Relaxed structures from a DFT study of SiHCl3 adsorbed on bare amorphous InGaZnO4

They can include metastable forms and reference structures, such as a clean host or a free molecule. Learned potentials proposed many of the starting structures, and made any amorphous part.

A slab (Cl3Ga12H7In12O51SiZn12), relaxed in r2SCAN+rVV10 with the first 49 atoms held:
98
Lattice="10.829 0 0 0.3179 10.7511 0 0 0 32" pbc="T T F"
H 6.159 1.301 5.038
H 9.985 6.903 5
O 6.706 1.677 5.732
H 1.831 8.44 5.737
O 10.09 6.826 5.95
H 6.772 5.285 6.134
O 8.868 9.608 6.05
O 2.513 8.651 6.381
H 3.297 10.146 6.561
Zn 3.717 7.121 6.902
Zn 6.086 3.032 7.03
O 6.423 4.947 6.963
O 2.601 5.678 7.016
In 7.698 0.346 7.124
Zn 0.766 6.134 7.088
Ga 9.493 8.29 7.071
O 3.888 10.652 7.162
O 5.386 7.717 7.442
O 4.489 2.702 8.114
O 0.259 7.92 8.051
O 1.716 3.176 8.243
Zn 1.709 9.127 8.236
Ga 4.83 9.322 8.173
O 7.258 2.042 8.269
In 2.622 1.39 8.402
H 9.552 5.044 8.396
O 10.501 5.272 8.447
O 8.415 7.617 8.45
O 6.345 10.305 8.376
In 3.377 4.463 8.578
In 6.727 6.307 8.645
O 9.246 10.389 8.787
O 0.994 0.127 8.881
O 3.435 8.629 9.243
In 5.629 1.426 9.6
O 8.09 4.944 9.619
O 4.987 5.459 9.582
Ga 10.218 0.599 9.681
O 9.913 2.411 9.734
Zn 8.079 2.971 9.749
In 10.23 7.105 9.838
In 7.68 9.351 9.783
In 0.573 3.853 9.89
O 3.678 0.929 10.12
O 2.184 5.177 10.183
Zn 4.381 7.154 10.381
O 6.287 7.765 10.385
O 6.467 2.804 10.964
Zn 2.419 8.977 10.968
O 6.535 0.056 11.019
O 0.61 8.414 10.992
Zn 5.73 4.559 11.23
O 10.441 5.538 11.208
O 8.829 8.297 11.184
O 1.502 2.429 11.318
Ga 8.701 5.025 11.401
O 9.964 0.27 11.52
Ga 2.895 1.232 11.814
O 3.235 7.291 11.908
Ga 7.145 7.512 12.117
Ga 10.22 9.243 12.104
O 9.003 3.41 12.223
In 2.4 5.368 12.221
O 7.161 5.657 12.165
O 2.973 10.201 12.317
In 10.646 2.037 12.535
O 4.301 4.602 12.519
In 6.325 1.11 12.72
O 4.298 1.72 12.958
Zn 3.963 8.44 13.323
O 5.864 8.387 13.27
O 8.419 7.757 13.547
O 1.238 4.459 13.723
O 1.364 1.411 13.794
Ga 4.708 3.381 13.814
O 6.509 2.865 13.946
Ga 8.233 3.372 13.92
O 10.67 9.542 13.894
Zn 2.101 10.372 14.177
O 7.558 10.611 14.228
O 9.409 2.01 14.333
Ga 7.146 8.854 14.544
Zn 9.117 0.147 14.588
O 2.562 8.579 14.618
Zn 0.832 8.009 14.743
O 8.892 4.887 14.77
Ga 10.777 4.906 14.891
Ga 8.692 6.763 15.086
In 2.151 2.655 15.207
O 3.818 3.712 15.32
O 10.57 6.669 15.414
O 7.57 7.844 16.011
O 0.326 3.484 16.139
Cl 2.658 0.592 16.45
Cl 10.037 0.596 16.934
H 8.703 3.156 16.868
Si 10.075 2.694 17.079
Cl 10.622 2.993 19.008

A slab (Cl3Ga12H7In12O51SiZn12), relaxed in r2SCAN+rVV10 with the first 49 atoms held:
98
Lattice="10.829 0 0 0.3179 10.7511 0 0 0 32" pbc="T T F"
H 6.159 1.301 5.038
H 9.985 6.903 5
O 6.706 1.677 5.732
H 1.831 8.44 5.737
O 10.09 6.826 5.95
H 6.772 5.285 6.134
O 8.868 9.608 6.05
O 2.513 8.651 6.381
H 3.297 10.146 6.561
Zn 3.717 7.121 6.902
Zn 6.086 3.032 7.03
O 6.423 4.947 6.963
O 2.601 5.678 7.016
In 7.698 0.346 7.124
Zn 0.766 6.134 7.088
Ga 9.493 8.29 7.071
O 3.888 10.652 7.162
O 5.386 7.717 7.442
O 4.489 2.702 8.114
O 0.259 7.92 8.051
O 1.716 3.176 8.243
Zn 1.709 9.127 8.236
Ga 4.83 9.322 8.173
O 7.258 2.042 8.269
In 2.622 1.39 8.402
H 9.552 5.044 8.396
O 10.501 5.272 8.447
O 8.415 7.617 8.45
O 6.345 10.305 8.376
In 3.377 4.463 8.578
In 6.727 6.307 8.645
O 9.246 10.389 8.787
O 0.994 0.127 8.881
O 3.435 8.629 9.243
In 5.629 1.426 9.6
O 8.09 4.944 9.619
O 4.987 5.459 9.582
Ga 10.218 0.599 9.681
O 9.913 2.411 9.734
Zn 8.079 2.971 9.749
In 10.23 7.105 9.838
In 7.68 9.351 9.783
In 0.573 3.853 9.89
O 3.678 0.929 10.12
O 2.184 5.177 10.183
Zn 4.381 7.154 10.381
O 6.287 7.765 10.385
O 6.467 2.804 10.964
Zn 2.419 8.977 10.968
O 6.568 0.07 11.001
O 8.845 8.253 11.099
O 0.618 8.358 11.114
O 10.44 5.508 11.178
O 1.511 2.403 11.278
Zn 5.74 4.582 11.287
Ga 8.713 4.995 11.414
O 10.014 0.214 11.584
Ga 2.954 1.305 11.82
O 3.292 7.366 11.962
Ga 7.218 7.551 12.095
O 8.992 3.372 12.244
In 2.424 5.432 12.225
O 7.213 5.703 12.191
Ga 10.146 9.136 12.2
O 3.007 10.222 12.286
In 10.697 2.101 12.548
In 6.455 1.228 12.647
O 4.315 4.605 12.592
O 4.408 1.728 12.873
O 5.955 8.415 13.208
Zn 4.097 8.69 13.189
O 8.577 8.015 13.467
O 1.238 4.588 13.687
O 1.522 1.526 13.794
Zn 1.785 10.413 13.784
O 6.599 2.925 13.939
Ga 4.749 3.326 13.85
Ga 8.338 3.426 14.018
O 10.805 9.629 13.991
O 7.639 10.691 14.134
Zn 9.144 0.241 14.433
O 9.545 2.056 14.392
Ga 7.088 8.989 14.561
O 8.968 5.01 14.7
O 2.78 8.922 14.756
Ga 8.749 6.87 14.955
Ga 10.867 5.039 15.067
In 2.001 2.973 15.216
O 3.929 3.385 15.414
O 10.58 6.843 15.356
Zn 0.711 8.405 15.419
Cl 5.106 10.233 15.774
O 7.562 7.854 15.893
O 0.568 3.865 16.295
Si 3.131 9.399 16.296
H 1.477 8.976 16.725
Cl 2.163 0.518 17.017
Cl 3.754 8.021 17.643

A slab (Cl3Ga12H7In12O51SiZn12), relaxed in r2SCAN+rVV10 with the first 49 atoms held:
98
Lattice="10.829 0 0 0.3179 10.7511 0 0 0 32" pbc="T T F"
H 6.159 1.301 5.038
H 9.985 6.903 5
O 6.706 1.677 5.732
H 1.831 8.44 5.737
O 10.09 6.826 5.95
H 6.772 5.285 6.134
O 8.868 9.608 6.05
O 2.513 8.651 6.381
H 3.297 10.146 6.561
Zn 3.717 7.121 6.902
Zn 6.086 3.032 7.03
O 6.423 4.947 6.963
O 2.601 5.678 7.016
In 7.698 0.346 7.124
Zn 0.766 6.134 7.088
Ga 9.493 8.29 7.071
O 3.888 10.652 7.162
O 5.386 7.717 7.442
O 4.489 2.702 8.114
O 0.259 7.92 8.051
O 1.716 3.176 8.243
Zn 1.709 9.127 8.236
Ga 4.83 9.322 8.173
O 7.258 2.042 8.269
In 2.622 1.39 8.402
H 9.552 5.044 8.396
O 10.501 5.272 8.447
O 8.415 7.617 8.45
O 6.345 10.305 8.376
In 3.377 4.463 8.578
In 6.727 6.307 8.645
O 9.246 10.389 8.787
O 0.994 0.127 8.881
O 3.435 8.629 9.243
In 5.629 1.426 9.6
O 8.09 4.944 9.619
O 4.987 5.459 9.582
Ga 10.218 0.599 9.681
O 9.913 2.411 9.734
Zn 8.079 2.971 9.749
In 10.23 7.105 9.838
In 7.68 9.351 9.783
In 0.573 3.853 9.89
O 3.678 0.929 10.12
O 2.184 5.177 10.183
Zn 4.381 7.154 10.381
O 6.287 7.765 10.385
O 6.467 2.804 10.964
Zn 2.419 8.977 10.968
O 0.565 8.486 10.912
O 6.597 0.099 10.955
O 10.422 5.548 11.199
Zn 5.72 4.577 11.296
O 1.52 2.482 11.415
Ga 8.693 5.002 11.432
O 8.755 8.318 11.385
O 9.999 0.338 11.528
Ga 2.931 1.271 11.798
O 3.189 7.298 11.9
Ga 10.225 9.321 12.064
In 2.39 5.348 12.225
O 7.175 5.711 12.182
Ga 7.076 7.563 12.174
O 9.028 3.412 12.305
O 2.822 10.276 12.28
In 6.437 1.247 12.603
O 4.298 4.59 12.614
In 10.696 2.06 12.656
O 4.37 1.7 12.879
O 5.693 8.578 13.006
Zn 3.837 8.502 13.322
O 1.23 4.581 13.76
O 10.684 9.556 13.842
O 6.556 2.923 13.921
Ga 4.719 3.29 13.854
O 1.415 1.5 14.03
Ga 8.305 3.33 14.047
O 7.9 7.799 14.002
Zn 1.908 10.421 14.044
O 7.574 10.677 14.007
O 9.433 1.914 14.392
Ga 6.685 9.16 14.453
Zn 9.056 0.07 14.608
O 2.532 8.751 14.679
O 8.909 4.87 14.846
Zn 0.854 8.057 14.783
Ga 10.814 4.965 15.122
Ga 8.651 6.678 15.182
In 2.016 3.033 15.277
O 10.518 6.782 15.313
O 3.956 3.343 15.452
Cl 5.538 9.288 16.25
O 0.561 3.852 16.38
O 8.045 7.178 16.816
Cl 9.518 9.907 16.933
Si 8.629 8.182 17.887
H 7.63 8.766 18.781
Cl 10.178 7.424 18.955

A slab (Cl3Ga12H7In12O51SiZn12), relaxed in r2SCAN+rVV10 with the first 49 atoms held:
98
Lattice="10.829 0 0 0.3179 10.7511 0 0 0 32" pbc="T T F"
H 6.159 1.301 5.038
H 9.985 6.903 5
O 6.706 1.677 5.732
H 1.831 8.44 5.737
O 10.09 6.826 5.95
H 6.772 5.285 6.134
O 8.868 9.608 6.05
O 2.513 8.651 6.381
H 3.297 10.146 6.561
Zn 3.717 7.121 6.902
Zn 6.086 3.032 7.03
O 6.423 4.947 6.963
O 2.601 5.678 7.016
In 7.698 0.346 7.124
Zn 0.766 6.134 7.088
Ga 9.493 8.29 7.071
O 3.888 10.652 7.162
O 5.386 7.717 7.442
O 4.489 2.702 8.114
O 0.259 7.92 8.051
O 1.716 3.176 8.243
Zn 1.709 9.127 8.236
Ga 4.83 9.322 8.173
O 7.258 2.042 8.269
In 2.622 1.39 8.402
H 9.552 5.044 8.396
O 10.501 5.272 8.447
O 8.415 7.617 8.45
O 6.345 10.305 8.376
In 3.377 4.463 8.578
In 6.727 6.307 8.645
O 9.246 10.389 8.787
O 0.994 0.127 8.881
O 3.435 8.629 9.243
In 5.629 1.426 9.6
O 8.09 4.944 9.619
O 4.987 5.459 9.582
Ga 10.218 0.599 9.681
O 9.913 2.411 9.734
Zn 8.079 2.971 9.749
In 10.23 7.105 9.838
In 7.68 9.351 9.783
In 0.573 3.853 9.89
O 3.678 0.929 10.12
O 2.184 5.177 10.183
Zn 4.381 7.154 10.381
O 6.287 7.765 10.385
O 6.467 2.804 10.964
Zn 2.419 8.977 10.968
O 6.573 0.087 10.95
O 0.563 8.475 10.937
O 10.422 5.542 11.198
Zn 5.72 4.577 11.294
O 1.533 2.485 11.409
Ga 8.696 4.992 11.435
O 8.751 8.319 11.388
O 10.011 0.327 11.529
Ga 2.944 1.27 11.809
O 3.203 7.305 11.901
Ga 10.217 9.316 12.086
In 2.407 5.356 12.221
O 7.175 5.702 12.179
Ga 7.089 7.547 12.18
O 9.006 3.365 12.251
O 2.852 10.263 12.287
In 6.463 1.275 12.576
In 10.705 2.056 12.633
O 4.307 4.586 12.618
O 4.391 1.698 12.879
O 5.71 8.529 13.094
Zn 3.832 8.504 13.325
O 1.268 4.645 13.784
O 6.574 2.931 13.924
Ga 4.734 3.288 13.862
O 10.701 9.568 13.863
O 7.672 10.687 13.891
O 1.446 1.499 13.997
Ga 8.327 3.334 14.02
O 7.995 7.791 14.002
Zn 1.889 10.408 14.027
O 9.49 1.959 14.395
Ga 6.812 9.175 14.409
Zn 9.107 0.13 14.636
O 8.987 4.895 14.687
O 2.516 8.736 14.687
Zn 0.825 8.043 14.819
Ga 10.831 5.007 15.132
Ga 8.604 6.633 15.248
In 2.012 3.044 15.256
O 10.477 6.809 15.447
O 3.959 3.314 15.454
O 6.219 9.432 16.097
O 0.569 3.864 16.371
Cl 9.117 10.036 16.887
Cl 7.537 6.605 17.1
Cl 6.329 1.477 17.171
Si 6.989 10.235 17.226
H 6.822 9.71 18.582
